Relaxed point defects in CdCa4O5 (C2/m)

Each is one defect in a periodic cell, named by the atoms that it adds and removes. Nearby atoms may have rearranged, and its site needn't be the most stable one. Unless it was free, the lattice is the bulk crystal's, which may come from another functional.

Na in place of one Ca atom (Ca47Cd12NaO60, charge -1), relaxed in r2SCAN:
120
Lattice="0 9.5557 0 10.6639 0 0.0065 5.3207 0 -16.0047" pbc="T T T"
Ca 8.517 0 -14.93
O 13.833 0.001 -14.941
O 8.506 2.39 -14.932
Ca 13.853 2.393 -14.934
Ca 8.519 4.778 -14.936
O 13.835 4.779 -14.929
O 8.506 7.166 -14.932
Ca 13.853 7.164 -14.934
O 6.392 0 -13.882
Ca 11.723 0 -13.872
Ca 6.39 2.388 -13.869
O 11.722 2.389 -13.874
O 6.392 4.778 -13.879
Ca 11.726 4.778 -13.87
Ca 6.39 7.168 -13.868
O 11.722 7.167 -13.874
O 9.61 0 -12.826
Ca 14.922 0 -12.806
O 4.273 2.392 -12.825
Ca 9.591 2.385 -12.8
Ca 4.268 4.778 -12.801
O 9.609 4.778 -12.821
O 4.273 7.163 -12.825
Ca 9.591 7.171 -12.8
Cd 7.453 0 -11.674
O 12.793 0 -11.746
O 7.461 2.394 -11.749
Cd 12.808 2.387 -11.719
Cd 7.463 4.778 -11.711
O 12.792 4.778 -11.744
O 7.461 7.162 -11.749
Cd 12.808 7.169 -11.719
O 5.291 0 -10.737
Ca 10.67 0 -10.683
Ca 5.347 2.359 -10.659
O 10.649 2.392 -10.673
O 5.308 4.778 -10.683
Ca 10.657 4.778 -10.676
Ca 5.347 7.198 -10.658
O 10.649 7.163 -10.673
Ca 3.226 0 -9.606
O 8.594 0 -9.618
O 3.208 2.388 -9.59
Ca 8.487 2.358 -9.606
O 8.548 4.778 -9.592
Ca 13.856 4.778 -9.615
O 3.208 7.168 -9.59
Ca 8.486 7.198 -9.605
Ca 6.389 4.778 -8.552
Na 6.395 0 -8.545
O 11.727 0 -8.542
O 6.397 2.45 -8.536
Ca 11.725 2.383 -8.55
O 11.73 4.778 -8.535
O 6.397 7.106 -8.536
Ca 11.724 7.172 -8.55
Ca 9.563 0 -7.463
Ca 4.291 2.359 -7.467
O 9.592 2.388 -7.464
O 4.247 4.778 -7.464
Ca 9.588 4.778 -7.455
Ca 4.291 7.196 -7.467
O 9.592 7.168 -7.464
O 4.192 0 -7.431
Ca 2.131 0 -6.391
Ca 7.459 2.364 -6.411
O 12.775 2.395 -6.409
Ca 2.148 4.778 -6.39
O 7.454 4.777 -6.405
Ca 7.459 7.19 -6.41
O 12.775 7.161 -6.409
O 7.49 -0.001 -6.331
Ca 5.333 0 -5.359
O 10.68 0 -5.325
O 5.344 2.388 -5.33
Ca 10.649 2.388 -5.319
Ca 5.324 4.778 -5.333
O 10.68 4.778 -5.333
O 5.344 7.167 -5.33
Ca 10.649 7.168 -5.319
O 3.193 0 -4.254
Cd 8.521 0 -4.271
Cd 3.186 2.386 -4.291
O 8.525 2.409 -4.251
O 3.196 4.778 -4.256
Cd 8.512 4.778 -4.286
O 8.526 7.146 -4.251
Cd 3.186 7.17 -4.291
O 6.366 0 -3.178
Ca 11.725 0 -3.194
Ca 6.392 2.386 -3.2
O 11.708 2.389 -3.181
O 6.368 4.778 -3.181
Ca 11.723 4.778 -3.197
Ca 6.392 7.169 -3.199
O 11.708 7.167 -3.181
Ca 4.261 0 -2.138
O 9.591 0 -2.132
O 4.257 2.39 -2.132
Ca 9.591 2.393 -2.129
Ca 4.26 4.778 -2.132
O 9.597 4.778 -2.121
O 4.258 7.165 -2.132
Ca 9.591 7.163 -2.129
O 2.145 0 -1.074
Ca 7.457 0 -1.07
Ca 2.13 2.39 -1.068
O 7.477 2.39 -1.071
O 2.147 4.778 -1.075
Ca 7.462 4.778 -1.067
Ca 2.13 7.166 -1.068
O 7.477 7.166 -1.07
Cd 0.002 0 0
O 5.328 0 0.001
Cd 5.33 2.389 0
O 10.662 2.387 0.004
Cd -0.001 4.778 0
O 5.331 4.778 0.002
Cd 5.33 7.167 0
O 10.662 7.169 0.004

Na in place of one Ca atom (Ca47Cd12NaO60, charge +1, atomic moments summing to 1.8 μB), relaxed in r2SCAN:
120
Lattice="0 9.5557 0 10.6639 0 0.0065 5.3207 0 -16.0047" pbc="T T T"
Cd 5.36 -0.001 -16
Cd 10.626 2.364 -15.987
Cd 5.335 4.777 -16.003
Cd 10.627 7.191 -15.988
Na 8.522 -0.001 -14.937
O 13.846 0.001 -14.937
O 8.528 2.445 -14.945
Ca 13.854 2.386 -14.933
Ca 8.517 4.778 -14.936
O 13.845 4.779 -14.934
O 8.529 7.11 -14.943
Ca 13.854 7.172 -14.932
Ca 11.679 -0.001 -13.876
Ca 6.423 2.362 -13.892
O 11.715 2.386 -13.888
O 6.378 4.777 -13.881
Ca 11.715 4.776 -13.868
Ca 6.423 7.192 -13.892
O 11.717 7.168 -13.883
O 6.334 9.554 -13.865
O 9.615 -0.001 -12.751
O 4.266 2.389 -12.822
Ca 9.573 2.357 -12.836
Ca 4.262 4.775 -12.817
O 9.601 4.777 -12.809
O 4.266 7.163 -12.822
Ca 9.573 7.196 -12.834
Ca 14.898 9.554 -12.803
Cd 7.488 -0.001 -11.757
O 7.449 2.387 -11.758
O 12.784 4.775 -11.754
O 7.449 7.167 -11.758
O 12.779 0.001 -11.748
Cd 12.796 2.387 -11.719
Cd 7.474 4.777 -11.735
Cd 12.795 7.168 -11.719
O 5.319 -0.001 -10.68
Ca 5.323 2.386 -10.694
O 10.652 2.392 -10.673
O 5.318 4.777 -10.68
Ca 10.652 4.777 -10.694
Ca 5.323 7.168 -10.695
O 10.651 7.161 -10.673
Ca 10.658 9.554 -10.678
O 8.524 0 -9.593
Ca 13.848 0 -9.615
O 3.199 2.388 -9.6
Ca 8.517 2.387 -9.624
O 8.527 4.778 -9.603
Ca 13.846 4.777 -9.618
O 3.199 7.166 -9.604
Ca 8.517 7.169 -9.624
Ca 6.387 -0.001 -8.561
Ca 11.718 2.39 -8.553
Ca 6.387 4.778 -8.559
Ca 11.719 7.164 -8.553
O 11.736 -0.001 -8.523
O 6.399 2.389 -8.538
O 11.732 4.777 -8.53
O 6.399 7.166 -8.538
Ca 4.272 2.388 -7.451
O 9.589 2.39 -7.467
O 4.258 4.777 -7.47
Ca 9.601 4.778 -7.453
Ca 4.272 7.166 -7.452
O 9.59 7.165 -7.468
O 4.258 9.555 -7.47
Ca 9.601 0 -7.45
Ca 2.143 0 -6.388
O 7.458 -0.001 -6.4
O 2.129 2.39 -6.404
Ca 7.473 2.388 -6.388
Ca 2.143 4.778 -6.387
O 7.457 4.777 -6.404
Ca 7.474 7.166 -6.389
O 12.792 7.166 -6.399
Ca 5.329 0 -5.312
O 5.341 2.39 -5.325
Ca 10.665 2.39 -5.316
Ca 5.332 4.778 -5.317
O 10.669 4.776 -5.327
O 5.341 7.166 -5.325
Ca 10.664 7.163 -5.315
O 10.666 9.554 -5.332
O 3.209 -0.001 -4.252
Cd 8.516 -0.001 -4.284
Cd 3.184 2.385 -4.279
O 3.209 4.778 -4.25
Cd 8.519 4.777 -4.28
Cd 3.185 7.169 -4.279
O 8.537 2.389 -4.248
O 8.536 7.165 -4.248
Ca 1.071 0 -3.206
Ca 6.403 2.385 -3.189
O 11.721 2.393 -3.186
Ca 1.077 4.778 -3.19
O 6.386 4.777 -3.184
Ca 6.402 7.169 -3.188
O 11.722 7.162 -3.185
O 6.387 9.554 -3.185
Ca 4.243 -0.001 -2.09
O 9.606 -0.001 -2.124
O 4.275 2.386 -2.119
Ca 9.605 2.391 -2.127
Ca 4.257 4.777 -2.123
O 9.607 4.778 -2.115
O 4.274 7.168 -2.119
Ca 9.605 7.164 -2.128
O 2.095 -0.001 -1.121
Ca 7.481 -0.001 -1.067
O 7.478 2.391 -1.066
O 2.137 4.778 -1.076
Ca 7.47 4.778 -1.063
O 7.479 7.163 -1.066
Ca 2.149 2.359 -1.041
Ca 2.149 7.196 -1.039
O 0.002 2.388 0.001
O 5.345 4.78 -0.004
O 0.001 7.166 0.001
O 5.382 9.553 -0.022

Na in place of one Ca atom (Ca47Cd12NaO60, atomic moments summing to 0.9 μB), relaxed in r2SCAN:
120
Lattice="0 9.5557 0 10.6639 0 0.0065 5.3207 0 -16.0047" pbc="T T T"
Cd 10.664 2.36 -15.975
Cd 15.974 4.778 -15.991
Cd 10.663 7.196 -15.975
O 13.924 0.002 -14.975
Ca 8.551 0 -14.916
O 8.51 2.389 -14.934
Ca 13.83 2.362 -14.924
Ca 8.517 4.778 -14.926
O 13.84 4.779 -14.931
O 8.511 7.167 -14.935
Ca 13.83 7.196 -14.924
O 6.385 0 -13.878
Na 11.722 0 -13.867
Ca 6.389 2.384 -13.875
O 11.717 2.433 -13.874
O 6.384 4.778 -13.877
Ca 11.719 4.778 -13.87
O 11.715 7.122 -13.877
Ca 6.389 7.173 -13.874
O 9.514 -0.001 -12.77
Ca 14.884 0 -12.822
O 4.265 2.39 -12.818
Ca 9.606 2.36 -12.819
O 9.597 4.777 -12.812
Ca 14.918 4.778 -12.813
O 4.265 7.166 -12.818
Ca 9.606 7.194 -12.819
Cd 7.453 0 -11.724
O 7.447 2.411 -11.744
Cd 12.785 2.36 -11.747
Cd 7.471 4.778 -11.731
O 12.785 4.78 -11.743
O 7.446 7.144 -11.744
Cd 12.785 7.196 -11.746
O 12.811 9.555 -11.695
Ca 10.666 0 -10.723
Ca 5.322 2.388 -10.693
O 10.643 2.39 -10.671
O 5.301 4.777 -10.669
Ca 10.653 4.778 -10.692
Ca 5.322 7.165 -10.693
O 10.643 7.166 -10.671
O 5.318 9.555 -10.673
Ca 13.847 0.001 -9.611
O 3.198 2.392 -9.593
Ca 8.511 2.384 -9.626
O 8.536 4.777 -9.581
Ca 13.837 4.779 -9.623
O 3.199 7.165 -9.592
Ca 8.511 7.169 -9.626
O 8.533 9.554 -9.573
Ca 6.391 0.002 -8.554
Ca 11.717 2.383 -8.558
Ca 6.388 4.78 -8.558
Ca 11.717 7.167 -8.558
O 6.393 2.391 -8.534
O 11.725 4.775 -8.531
O 6.393 7.168 -8.534
O 11.729 9.553 -8.526
Ca 9.599 0.002 -7.455
Ca 4.266 2.388 -7.452
O 9.59 2.392 -7.461
O 4.257 4.776 -7.465
Ca 9.596 4.78 -7.452
Ca 4.267 7.163 -7.452
O 9.59 7.168 -7.461
O 4.26 9.554 -7.461
Ca 2.14 0.002 -6.387
O 7.452 -0.001 -6.407
Ca 7.473 2.387 -6.383
O 12.784 2.391 -6.406
Ca 2.14 4.779 -6.387
O 7.45 4.777 -6.41
Ca 7.473 7.166 -6.383
O 12.784 7.168 -6.407
Ca 5.328 0.001 -5.318
O 10.676 -0.001 -5.329
O 5.339 2.391 -5.327
Ca 10.657 2.388 -5.313
Ca 5.327 4.779 -5.316
O 10.676 4.777 -5.329
O 5.339 7.167 -5.326
Ca 10.656 7.166 -5.313
O 3.194 -0.001 -4.258
Cd 8.515 0 -4.27
Cd 3.184 2.391 -4.278
O 8.53 2.393 -4.254
O 3.199 4.779 -4.253
Cd 8.517 4.778 -4.272
Cd 3.184 7.165 -4.279
O 8.53 7.163 -4.253
O 6.381 0 -3.189
Ca 11.72 0.001 -3.188
Ca 6.399 2.385 -3.186
O 11.716 2.39 -3.182
Ca 1.061 4.779 -3.192
O 6.379 4.778 -3.184
Ca 6.399 7.17 -3.185
O 11.716 7.168 -3.181
Ca 4.26 0 -2.132
O 9.59 0 -2.143
O 4.265 2.39 -2.123
Ca 9.592 2.387 -2.117
Ca 4.264 4.778 -2.12
O 9.593 4.778 -2.133
O 4.267 7.165 -2.119
Ca 9.592 7.17 -2.117
O 2.135 0 -1.071
Ca 2.13 2.391 -1.056
O 7.473 2.389 -1.068
O 2.149 4.778 -1.075
Ca 7.47 4.778 -1.054
Ca 2.13 7.165 -1.056
O 7.472 7.167 -1.067
Ca 7.455 0.001 -1.026
Cd 0.01 0 -0.001
O 5.305 0.002 -0.043
O 0.003 2.411 -0.004
O 5.329 4.774 0
O 0.003 7.145 -0.004
